Relaxed structures from a DFT study of CH3NCCH2 adsorbed on Sc/Si-terminated ScSi(010) (axes c < a < b)

They can include metastable forms and reference structures, such as a clean host or a free molecule. Learned potentials proposed many of the starting structures, and made any amorphous part.

A slab (C3H5NSc32Si32), relaxed in rev-vdW-DF2 with the first 32 atoms held:
73
Lattice="10.8048 0 0 -0.896 10.7675 0 0 0 25" pbc="T T F"
Sc 0.619 0.673 6
Sc 6.022 0.673 6
Sc 3.096 3.365 6
Sc 8.499 3.365 6
Sc 0.171 6.057 6
Sc 5.574 6.057 6
Sc 2.648 8.749 6
Sc 8.051 8.749 6
Si 3.321 0.673 6.562
Si 8.723 0.673 6.562
Si 0.395 3.365 6.562
Si 5.798 3.365 6.562
Si 2.873 6.057 6.562
Si 8.275 6.057 6.562
Si -0.053 8.749 6.562
Si 5.35 8.749 6.562
Si 4.559 2.019 8.182
Si 9.961 2.019 8.182
Si 1.634 4.711 8.182
Si 7.036 4.711 8.182
Si 4.111 7.403 8.182
Si 9.514 7.403 8.182
Si 1.186 10.095 8.182
Si 6.588 10.095 8.182
Sc 1.858 2.019 8.744
Sc 7.26 2.019 8.744
Sc 4.335 4.711 8.744
Sc 9.738 4.711 8.744
Sc 1.41 7.403 8.744
Sc 6.812 7.403 8.744
Sc 3.887 10.095 8.744
Sc 9.289 10.095 8.744
Sc 9.964 2.022 10.941
Sc 1.636 4.679 10.944
Sc 7.04 4.713 10.943
Sc 4.128 7.386 10.932
Sc 9.484 7.403 10.948
Sc 1.168 10.11 10.925
Sc 6.615 10.094 10.949
Sc 4.558 2.044 10.952
Si 1.347 7.334 11.414
Si 3.948 10.161 11.41
Si 1.869 2.025 11.527
Si 7.259 2.016 11.509
Si 4.331 4.705 11.527
Si 9.742 4.714 11.503
Si 6.816 7.412 11.532
Si 9.283 10.089 11.525
Si 2.645 8.745 12.717
Si 0.574 0.72 13.11
Si 5.619 6.019 13.131
Si 6.018 0.662 13.18
Si 3.1 3.365 13.214
Si 8.502 3.367 13.173
Si 0.19 6.07 13.184
Si 8.054 8.751 13.215
Sc 8.709 0.683 13.604
Sc 5.809 3.349 13.605
Sc 0.389 3.388 13.606
Sc 8.3 6.051 13.604
Sc 3.265 0.478 13.693
Sc 2.948 6.215 13.671
Sc 5.181 8.669 13.693
Sc 0.12 8.831 13.7
C 2.607 8.833 14.589
N 1.595 9.683 15.124
C 3.56 7.94 15.296
H 3.116 6.987 15.731
H 4.065 8.383 16.179
C 1.585 9.906 16.567
H 0.715 10.528 16.826
H 2.496 10.428 16.922
H 1.52 8.959 17.133

A slab (C3H5NSc32Si32), relaxed in rev-vdW-DF2 with the first 32 atoms held:
73
Lattice="10.8048 0 0 -0.896 10.7675 0 0 0 25" pbc="T T F"
Sc 0.619 0.673 6
Sc 6.022 0.673 6
Sc 3.096 3.365 6
Sc 8.499 3.365 6
Sc 0.171 6.057 6
Sc 5.574 6.057 6
Sc 2.648 8.749 6
Sc 8.051 8.749 6
Si 3.321 0.673 6.562
Si 8.723 0.673 6.562
Si 0.395 3.365 6.562
Si 5.798 3.365 6.562
Si 2.873 6.057 6.562
Si 8.275 6.057 6.562
Si -0.053 8.749 6.562
Si 5.35 8.749 6.562
Si 4.559 2.019 8.182
Si 9.961 2.019 8.182
Si 1.634 4.711 8.182
Si 7.036 4.711 8.182
Si 4.111 7.403 8.182
Si 9.514 7.403 8.182
Si 1.186 10.095 8.182
Si 6.588 10.095 8.182
Sc 1.858 2.019 8.744
Sc 7.26 2.019 8.744
Sc 4.335 4.711 8.744
Sc 9.738 4.711 8.744
Sc 1.41 7.403 8.744
Sc 6.812 7.403 8.744
Sc 3.887 10.095 8.744
Sc 9.289 10.095 8.744
Sc 4.553 2.025 10.943
Sc 1.624 4.721 10.942
Sc 7.026 4.68 10.945
Sc 9.541 7.378 10.925
Sc 1.217 10.108 10.945
Sc 6.585 10.098 10.941
Sc 9.954 2.038 10.954
Sc 4.092 7.41 10.954
Si 6.76 7.331 11.423
Si 9.358 10.154 11.422
Si 1.85 2.031 11.506
Si 7.263 2.018 11.514
Si 4.324 4.718 11.506
Si 9.723 4.703 11.519
Si 1.418 7.419 11.518
Si 3.889 10.093 11.514
Si 8.104 8.701 12.754
Si 5.98 0.712 13.106
Si 0.191 6.04 13.125
Si 0.601 0.685 13.178
Si 8.489 3.346 13.205
Si 3.084 3.378 13.169
Si 5.562 6.075 13.179
Si 2.668 8.761 13.205
Sc 3.304 0.691 13.592
Sc 0.39 3.364 13.602
Sc 5.779 3.381 13.592
Sc 2.874 6.063 13.602
Sc 8.255 6.114 13.644
Sc -0.109 8.766 13.643
Sc 8.66 0.508 13.669
Sc 5.511 8.827 13.67
C 8.1 8.707 14.651
H 9.716 7.221 15.046
N 7.128 9.603 15.115
C 8.958 7.92 15.454
H 8.93 7.949 16.545
C 6.97 9.751 16.562
H 6.173 10.483 16.758
H 6.693 8.797 17.05
H 7.897 10.109 17.048

A slab (C3H5NSc32Si32), relaxed in rev-vdW-DF2 with the first 32 atoms held:
73
Lattice="10.8048 0 0 -0.896 10.7675 0 0 0 25" pbc="T T F"
Sc 0.619 0.673 6
Sc 6.022 0.673 6
Sc 3.096 3.365 6
Sc 8.499 3.365 6
Sc 0.171 6.057 6
Sc 5.574 6.057 6
Sc 2.648 8.749 6
Sc 8.051 8.749 6
Si 3.321 0.673 6.562
Si 8.723 0.673 6.562
Si 0.395 3.365 6.562
Si 5.798 3.365 6.562
Si 2.873 6.057 6.562
Si 8.275 6.057 6.562
Si -0.053 8.749 6.562
Si 5.35 8.749 6.562
Si 4.559 2.019 8.182
Si 9.961 2.019 8.182
Si 1.634 4.711 8.182
Si 7.036 4.711 8.182
Si 4.111 7.403 8.182
Si 9.514 7.403 8.182
Si 1.186 10.095 8.182
Si 6.588 10.095 8.182
Sc 1.858 2.019 8.744
Sc 7.26 2.019 8.744
Sc 4.335 4.711 8.744
Sc 9.738 4.711 8.744
Sc 1.41 7.403 8.744
Sc 6.812 7.403 8.744
Sc 3.887 10.095 8.744
Sc 9.289 10.095 8.744
Sc 4.561 2.02 10.938
Sc 9.963 2.018 10.933
Sc 1.649 4.697 10.922
Sc 4.112 7.404 10.933
Sc 9.514 7.402 10.946
Sc 6.575 10.107 10.923
Sc 7.048 4.723 10.953
Sc 1.174 10.081 10.954
Si 1.858 2 11.504
Si 7.264 2.038 11.503
Si 4.354 4.715 11.503
Si 9.745 4.705 11.498
Si 1.415 7.399 11.501
Si 6.806 7.409 11.498
Si 3.869 10.092 11.503
Si 9.286 10.098 11.502
Si 0.232 6.003 13.073
Si 7.994 8.802 13.075
Si 0.616 0.642 13.167
Si 6.012 0.685 13.159
Si 3.11 3.355 13.16
Si 8.506 3.397 13.161
Si 5.608 6.065 13.162
Si 2.62 8.742 13.166
Sc 3.314 0.665 13.594
Sc 8.711 0.694 13.577
Sc 0.411 3.343 13.576
Sc 5.809 3.376 13.595
Sc 2.896 6.046 13.578
Sc 5.328 8.762 13.576
Sc -0.187 8.599 13.79
Sc 8.429 6.22 13.862
C 9.592 7.476 15.45
H 0.231 9.112 15.779
N 8.741 6.516 15.861
C -0.431 8.321 16.197
C 8.541 6.262 17.27
H -0.384 8.335 17.29
H 7.796 5.465 17.404
H 9.482 5.946 17.761
H 8.183 7.168 17.796

A slab (C3H5NSc32Si32), relaxed in rev-vdW-DF2 with the first 32 atoms held:
73
Lattice="10.8048 0 0 -0.896 10.7675 0 0 0 25" pbc="T T F"
Sc 0.619 0.673 6
Sc 6.022 0.673 6
Sc 3.096 3.365 6
Sc 8.499 3.365 6
Sc 0.171 6.057 6
Sc 5.574 6.057 6
Sc 2.648 8.749 6
Sc 8.051 8.749 6
Si 3.321 0.673 6.562
Si 8.723 0.673 6.562
Si 0.395 3.365 6.562
Si 5.798 3.365 6.562
Si 2.873 6.057 6.562
Si 8.275 6.057 6.562
Si -0.053 8.749 6.562
Si 5.35 8.749 6.562
Si 4.559 2.019 8.182
Si 9.961 2.019 8.182
Si 1.634 4.711 8.182
Si 7.036 4.711 8.182
Si 4.111 7.403 8.182
Si 9.514 7.403 8.182
Si 1.186 10.095 8.182
Si 6.588 10.095 8.182
Sc 1.858 2.019 8.744
Sc 7.26 2.019 8.744
Sc 4.335 4.711 8.744
Sc 9.738 4.711 8.744
Sc 1.41 7.403 8.744
Sc 6.812 7.403 8.744
Sc 3.887 10.095 8.744
Sc 9.289 10.095 8.744
Sc 4.541 2.002 10.928
Sc 9.922 2.02 10.941
Sc 1.623 4.69 10.932
Sc 7.046 4.73 10.936
Sc 4.131 7.409 10.937
Sc 9.55 7.404 10.935
Sc 1.189 10.058 10.938
Sc 6.586 10.134 10.937
Si 1.832 1.989 11.446
Si 6.837 7.43 11.45
Si 7.225 2.05 11.542
Si 4.337 4.707 11.51
Si 9.736 4.71 11.515
Si 1.442 7.374 11.539
Si 3.888 10.093 11.515
Si 9.289 10.096 11.487
Si 0.614 0.668 13.145
Si 3.026 3.277 13.058
Si 5.655 6.138 13.078
Si 8.058 8.756 13.142
Si 6.008 0.699 13.181
Si 8.464 3.376 13.195
Si 0.202 6.047 13.177
Si 2.663 8.717 13.184
Sc 3.306 0.656 13.582
Sc 8.725 0.669 13.582
Sc 0.384 3.351 13.578
Sc 8.293 6.077 13.579
Sc -0.06 8.756 13.581
Sc 5.367 8.762 13.576
Sc 5.658 3.473 13.744
Sc 3.011 5.92 13.788
C 4.443 4.656 15.315
H 6.273 3.475 15.742
N 3.402 5.387 15.738
C 5.296 3.884 16.078
C 3.093 5.496 17.149
H 5.198 3.763 17.161
H 2.265 6.204 17.294
H 2.792 4.517 17.569
H 3.967 5.85 17.727
